Relaxed structures: Fm-3m Au(100) on P4/mmm TaRu(101)

10 cells of Au(100) on 6 of TaRu(101), with [021] along [10-1]; the film is strained by −0.7% and −1.1% in the plane and +1.5% along its normal. The learned potential PET-MAD placed the film on the substrate, for up to three pairs of terminations. DFT then relaxed up to 6 Å on each side of the interface, with the rest of the substrate held and the rest of the film rigid, and the same atoms of each slab alone.

The interface (Au60Ru36Ta36), relaxed in r2SCAN+rVV10:
132
Lattice="0 9.0917 0 -9.1255 0 0 0 0 38.4" pbc="T T F"
Ta -6.083 3.039 7.114
Ta -3.041 3.039 7.114
Ta 0.001 3.039 7.114
Ta -6.083 7.585 7.114
Ta -3.041 7.585 7.114
Ta 0.001 7.585 7.114
Ru -7.602 0.77 7.325
Ru -4.56 0.77 7.325
Ru -1.518 0.77 7.325
Ru -7.602 5.316 7.325
Ru -4.56 5.316 7.325
Ru -1.518 5.316 7.325
Ta -6.084 0.764 9.365
Ta -3.042 0.764 9.365
Ta 0 0.764 9.365
Ru -7.606 3.041 9.379
Ru -4.564 3.041 9.379
Ru -1.523 3.041 9.379
Ta -6.084 5.31 9.365
Ta -3.042 5.31 9.365
Ta 0 5.31 9.365
Ru -7.606 7.587 9.379
Ru -4.564 7.587 9.379
Ru -1.523 7.587 9.379
Ru -7.605 0.712 11.644
Ru -4.563 0.712 11.644
Ru -1.521 0.712 11.644
Ta -6.084 2.985 11.644
Ta -3.042 2.985 11.644
Ta 0 2.985 11.644
Ru -7.605 5.258 11.644
Ru -4.563 5.258 11.644
Ru -1.521 5.258 11.644
Ta -6.084 7.531 11.644
Ta -3.042 7.531 11.644
Ta 0 7.531 11.644
Ru -7.601 2.949 13.754
Ru -4.56 2.956 13.764
Ru -1.515 2.968 13.763
Ru -7.613 7.508 13.77
Ru -4.569 7.498 13.761
Ru -1.528 7.489 13.767
Ta -6.091 0.62 13.986
Ta -3.055 0.608 13.982
Ta -0.017 0.621 13.982
Ta -9.111 5.165 13.992
Ta -6.08 5.161 13.989
Ta -3.035 5.174 13.987
Ta -9.097 2.476 16.143
Ta -6.082 2.461 16.142
Ta -3.028 2.48 16.093
Ta -6.074 7.02 16.12
Ta -0.01 7.026 16.13
Ta -3.043 7.01 16.177
Ru -4.583 0.121 16.322
Ru -1.549 0.137 16.276
Ru -7.615 0.17 16.289
Ru -7.586 4.659 16.294
Ru -4.53 4.693 16.272
Ru -1.491 4.701 16.318
Ru -1.523 2.379 18.208
Ru -4.56 2.452 18.212
Ru -7.597 6.978 18.198
Ru -7.605 2.395 18.342
Ru -4.551 6.919 18.284
Ru -1.522 7.003 18.284
Ta -0.059 0.144 18.496
Ta -6.023 4.755 18.487
Ta -6.132 0.122 18.551
Ta -3.092 0.252 18.555
Ta -2.981 4.641 18.558
Ta -9.06 4.773 18.557
Au -3.04 2.459 20.613
Au -5.697 1.816 20.706
Au -0.361 2.995 20.666
Au -1.422 5.688 20.724
Au -4.644 8.246 20.7
Au -1.66 8.541 20.739
Au -4.416 5.389 20.755
Au -8.128 0.549 20.904
Au -7.059 4.235 20.876
Au -7.581 6.939 20.873
Au -3.898 0.671 22.889
Au -1.207 1.415 22.862
Au -4.864 3.407 22.892
Au -2.166 4.153 22.903
Au -3.037 6.958 22.861
Au -7.6 2.408 23.03
Au -8.628 5.13 23
Au -5.842 6.063 23.039
Au -0.227 7.841 23.028
Au -6.555 8.773 23.018
Au -3.034 2.404 25.036
Au -2.124 8.779 25.049
Au -8.505 0.599 25.093
Au -5.741 1.513 25.066
Au -0.332 3.302 25.06
Au -6.697 4.216 25.096
Au -3.942 5.129 25.061
Au -1.25 6.044 25.07
Au -7.6 6.954 25.118
Au -4.813 7.863 25.075
Au -3.949 0.587 27.177
Au -1.211 1.497 27.177
Au -7.599 2.406 27.177
Au -4.862 3.315 27.177
Au -2.124 4.224 27.177
Au -8.512 5.133 27.177
Au -5.774 6.042 27.177
Au -3.036 6.952 27.177
Au -0.299 7.861 27.177
Au -6.687 8.77 27.177
Au -8.518 0.579 29.277
Au -5.78 1.488 29.277
Au -3.042 2.397 29.277
Au -0.305 3.307 29.277
Au -6.693 4.216 29.277
Au -3.955 5.125 29.277
Au -1.217 6.034 29.277
Au -7.605 6.943 29.277
Au -4.867 7.852 29.277
Au -2.13 8.761 29.277
Au -3.954 0.58 31.353
Au -1.217 1.49 31.353
Au -7.604 2.399 31.353
Au -4.867 3.308 31.353
Au -2.129 4.217 31.353
Au -8.517 5.126 31.353
Au -5.779 6.035 31.353
Au -3.042 6.944 31.353
Au -0.304 7.854 31.353
Au -6.692 8.763 31.353

The strained slab of Fm-3m Au(100) alone (Au60), relaxed in r2SCAN+rVV10:
60
Lattice="0 9.0917 0 -9.1255 0 0 0 0 24" pbc="T T F"
Au -8.509 0.585 6.8
Au -5.771 1.493 6.8
Au -3.034 2.403 6.8
Au -0.298 3.312 6.8
Au -6.685 4.221 6.8
Au -3.947 5.13 6.8
Au -1.21 6.041 6.8
Au -7.597 6.95 6.8
Au -4.858 7.858 6.8
Au -2.121 8.768 6.8
Au -3.949 0.584 8.85
Au -1.212 1.493 8.85
Au -7.6 2.402 8.849
Au -4.862 3.311 8.849
Au -2.125 4.22 8.849
Au -8.513 5.13 8.848
Au -5.775 6.039 8.848
Au -3.037 6.948 8.849
Au -0.299 7.857 8.85
Au -6.686 8.767 8.849
Au -8.517 0.583 10.947
Au -5.779 1.493 10.948
Au -3.042 2.402 10.948
Au -0.303 3.311 10.947
Au -6.692 4.22 10.947
Au -3.955 5.129 10.947
Au -1.217 6.038 10.947
Au -7.605 6.947 10.947
Au -4.867 7.856 10.947
Au -2.129 8.766 10.947
Au -3.957 0.582 13.045
Au -1.219 1.491 13.045
Au -7.607 2.4 13.045
Au -4.869 3.309 13.045
Au -2.132 4.218 13.045
Au -8.52 5.128 13.045
Au -5.782 6.037 13.045
Au -3.044 6.946 13.045
Au -0.306 7.855 13.045
Au -6.694 8.764 13.045
Au -8.525 0.573 15.145
Au -5.788 1.482 15.145
Au -3.05 2.392 15.145
Au -0.312 3.301 15.145
Au -6.7 4.21 15.145
Au -3.963 5.119 15.145
Au -1.225 6.028 15.145
Au -7.613 6.938 15.145
Au -4.875 7.847 15.145
Au -2.138 8.756 15.145
Au -3.962 0.575 17.221
Au -1.224 1.484 17.221
Au -7.612 2.393 17.221
Au -4.875 3.302 17.221
Au -2.137 4.211 17.221
Au -8.525 5.12 17.221
Au -5.787 6.03 17.221
Au -3.049 6.939 17.221
Au -0.312 7.848 17.221
Au -6.7 8.757 17.221
